Relaxed structures: Fm-3m MgS(100) on I-42d CuGaS2(110)

6 cells of MgS(100) on 2 of CuGaS2(110), with [011] along [1-10]; the film is strained by +2.4% and −4.8% in the plane and +0.8% along its normal. The learned potential PET-MAD placed the film on the substrate, for up to three pairs of terminations. DFT then relaxed up to 6 Å on each side of the interface, with the rest of the substrate held and the rest of the film rigid, and the same atoms of each slab alone.

The interface (24 Cu, 24 Ga, 42 Mg and 90 S atoms), relaxed in r2SCAN+rVV10:
180
Lattice="4.3727 6.0972 0 -8.5019 6.0972 0 0 0 53.76" pbc="T T F"
S -3.189 2.337 7.3
S -5.254 8.434 7.3
S -7.486 5.406 7.624
S -1.048 5.406 7.624
Ga -5.573 6.471 8.145
Ga 0.864 6.471 8.145
Cu -1.369 3.237 8.153
Cu -3.434 9.334 8.153
Cu -6.149 8.968 9.322
Cu 0.289 8.968 9.322
S 0.088 2.283 9.532
S -4.242 5.25 9.5
S 2.195 5.25 9.5
Ga -2.126 6.092 9.497
Ga 4.312 6.092 9.497
S -1.976 8.38 9.532
S -3.174 2.287 11.366
Ga -1.013 3.061 11.376
S -7.455 5.346 11.383
S -1.018 5.346 11.383
Cu -5.294 6.093 11.361
Cu 1.143 6.093 11.361
S -5.239 8.384 11.366
Ga -3.078 9.158 11.376
Cu 0 0 13.252
S 0.029 2.285 13.254
Ga -4.251 3.049 13.252
Ga 2.186 3.049 13.252
S -4.22 5.337 13.25
S 2.218 5.337 13.25
Cu -2.065 6.097 13.252
S -2.035 8.382 13.254
S -3.187 2.288 15.13
Cu -1.032 3.049 15.128
S -1.003 5.334 15.126
Ga -5.283 6.097 15.128
Ga 1.154 6.097 15.128
S -5.252 8.385 15.13
Cu -3.097 9.146 15.128
S -3.067 11.431 15.126
Ga 0 0 17.004
S 0.031 2.288 17.002
Cu -4.251 3.049 17.004
Cu 2.186 3.049 17.004
S -4.221 5.334 17.005
S 2.216 5.334 17.005
Ga -2.065 6.097 17.004
S -2.033 8.385 17.002
Ga -1.032 3.049 18.88
S -7.438 5.337 18.881
S -1.001 5.337 18.881
Cu -5.283 6.097 18.88
Cu 1.154 6.097 18.88
S -5.254 8.382 18.878
S 1.183 8.382 18.878
Ga -3.097 9.146 18.88
Cu 0 0 20.755
S 0.029 2.285 20.757
Ga -4.251 3.049 20.755
Ga 2.186 3.049 20.755
S -4.22 5.337 20.753
S 2.218 5.337 20.753
Cu -2.065 6.097 20.755
S -2.035 8.382 20.757
S -3.187 2.288 22.633
Cu -1.032 3.049 22.631
S -1.003 5.334 22.629
Ga -5.283 6.097 22.631
Ga 1.154 6.097 22.631
S -5.252 8.385 22.633
Cu -3.097 9.146 22.631
S -3.067 11.431 22.629
Cu 2.102 3.104 24.437
S -4.152 5.263 24.444
S -1.954 8.344 24.447
Ga -0.036 0.028 24.484
S -0.03 2.313 24.53
S 2.178 5.376 24.532
Ga -2.016 6.059 24.543
Cu 0.209 9.074 24.618
Cu -5.297 6.117 26.16
S -5.241 8.363 26.21
Ga -3.142 9.181 26.18
S -7.403 5.334 26.284
Ga -1.02 3.022 26.481
S -0.957 5.318 26.483
Cu 1.188 6.096 26.494
S 1.178 8.378 26.599
Cu -2.295 6.21 28.034
S -4.414 5.545 28.142
S -2.171 8.462 28.107
Ga -6.171 9.161 28.113
S 0.244 2.142 28.181
Ga -4.493 3.35 28.192
S 2.382 5.267 28.247
Cu -3.965 12.053 28.27
S -5.358 8.465 30.282
S -7.496 5.394 30.526
Mg -4.976 5.908 30.549
Mg -2.815 8.941 30.566
S -0.186 9.354 30.648
Mg 0.566 1.858 30.747
Mg 2.802 4.996 30.701
S -2.421 6.386 30.799
S -1.876 1.382 30.92
S 0.329 4.378 30.936
Mg -2.087 3.886 30.992
Mg 0.059 6.831 30.975
Mg -7.501 5.395 33.253
S -5 5.911 33.263
Mg -2.478 6.415 33.349
S -2.815 8.963 33.266
Mg -1.822 1.324 33.402
S 0.722 1.819 33.378
Mg -4.672 3.364 33.418
Mg 0.365 4.371 33.406
S 2.894 4.853 33.367
Mg -5.311 8.443 33.444
S -2.185 3.876 33.492
S 0.023 6.942 33.487
S -1.83 1.329 36.004
Mg 0.68 1.837 36.004
S -4.664 3.361 36.004
Mg -2.154 3.869 36.004
S 0.356 4.377 36.004
Mg 2.866 4.886 36.004
S -7.498 5.394 36.004
Mg -4.988 5.902 36.004
S -2.478 6.41 36.004
Mg 0.032 6.918 36.004
S -5.312 8.442 36.004
Mg -2.802 8.95 36.004
Mg -1.83 1.329 38.616
S 0.68 1.837 38.616
Mg -4.664 3.361 38.616
S -2.154 3.869 38.616
Mg 0.356 4.377 38.616
S 2.866 4.886 38.616
Mg -7.498 5.394 38.616
S -4.988 5.902 38.616
Mg -2.478 6.41 38.616
S 0.032 6.918 38.616
Mg -5.312 8.442 38.616
S -2.802 8.95 38.616
S -1.83 1.329 41.227
Mg 0.68 1.837 41.227
S -4.664 3.361 41.227
Mg -2.154 3.869 41.227
S 0.356 4.377 41.227
Mg 2.866 4.886 41.227
S -7.498 5.394 41.227
Mg -4.988 5.902 41.227
S -2.478 6.41 41.227
Mg 0.032 6.918 41.227
S -5.312 8.442 41.227
Mg -2.802 8.95 41.227
S 0.68 1.836 43.805
S -2.154 3.868 43.805
S 2.866 4.885 43.805
S -4.988 5.901 43.805
S 0.032 6.917 43.805
S -2.802 8.95 43.805
Mg -1.83 1.33 43.89
Mg -4.664 3.362 43.89
Mg 0.356 4.378 43.89
Mg -7.498 5.394 43.89
Mg -2.478 6.411 43.89
Mg -5.312 8.443 43.89
Mg 0.679 1.839 46.324
Mg -2.155 3.872 46.324
Mg 2.865 4.888 46.324
Mg -4.989 5.904 46.324
Mg 0.031 6.92 46.324
Mg -2.803 8.953 46.324
S -1.831 1.328 46.513
S -4.665 3.361 46.513
S 0.356 4.377 46.513
S -7.499 5.393 46.513
S -2.478 6.409 46.513
S -5.312 8.442 46.513

The strained slab of Fm-3m MgS(100) alone (42 Mg and 42 S atoms), relaxed in r2SCAN+rVV10:
84
Lattice="4.3727 6.0972 0 -8.5019 6.0972 0 0 0 28.8" pbc="T T F"
S -1.809 1.311 6.488
S -4.644 3.344 6.488
S 0.377 4.36 6.488
S -7.478 5.376 6.488
S -2.458 6.392 6.488
S -5.291 8.425 6.488
Mg 0.7 1.82 6.682
Mg -2.134 3.853 6.682
Mg 2.887 4.869 6.682
Mg -4.968 5.885 6.682
Mg 0.053 6.901 6.682
Mg -2.781 8.934 6.682
Mg -1.809 1.312 9.13
Mg -4.643 3.344 9.13
Mg 0.377 4.36 9.129
Mg -7.477 5.376 9.13
Mg -2.457 6.393 9.13
Mg -5.291 8.425 9.13
S 0.701 1.819 9.196
S -2.133 3.852 9.196
S 2.887 4.868 9.196
S -4.967 5.884 9.196
S 0.053 6.901 9.196
S -2.781 8.933 9.196
S -1.809 1.312 11.789
Mg 0.701 1.82 11.789
S -4.643 3.344 11.789
Mg -2.133 3.852 11.789
S 0.377 4.36 11.789
Mg 2.888 4.868 11.789
S -7.477 5.376 11.789
Mg -4.967 5.885 11.789
S -2.457 6.393 11.789
Mg 0.054 6.901 11.789
S -5.291 8.425 11.789
Mg -2.78 8.933 11.789
Mg -1.809 1.312 14.4
S 0.701 1.82 14.4
Mg -4.643 3.344 14.4
S -2.133 3.852 14.4
Mg 0.377 4.36 14.4
S 2.888 4.868 14.4
Mg -7.477 5.376 14.4
S -4.967 5.885 14.4
Mg -2.457 6.393 14.4
S 0.054 6.901 14.4
Mg -5.291 8.425 14.4
S -2.78 8.933 14.4
S -1.809 1.312 17.012
Mg 0.701 1.82 17.012
S -4.643 3.344 17.012
Mg -2.133 3.852 17.012
S 0.377 4.36 17.012
Mg 2.888 4.868 17.012
S -7.477 5.376 17.012
Mg -4.967 5.885 17.012
S -2.457 6.393 17.012
Mg 0.054 6.901 17.012
S -5.291 8.425 17.012
Mg -2.78 8.933 17.012
S 0.701 1.819 19.59
S -2.133 3.851 19.59
S 2.888 4.868 19.59
S -4.967 5.884 19.59
S 0.054 6.9 19.59
S -2.78 8.932 19.59
Mg -1.809 1.312 19.674
Mg -4.643 3.345 19.674
Mg 0.377 4.361 19.674
Mg -7.477 5.377 19.674
Mg -2.457 6.394 19.674
Mg -5.291 8.426 19.674
Mg 0.7 1.822 22.108
Mg -2.134 3.854 22.108
Mg 2.886 4.871 22.108
Mg -4.968 5.887 22.108
Mg 0.052 6.903 22.108
Mg -2.782 8.935 22.108
S -1.809 1.311 22.297
S -4.644 3.343 22.297
S 0.377 4.36 22.297
S -7.478 5.376 22.297
S -2.457 6.392 22.297
S -5.291 8.424 22.297
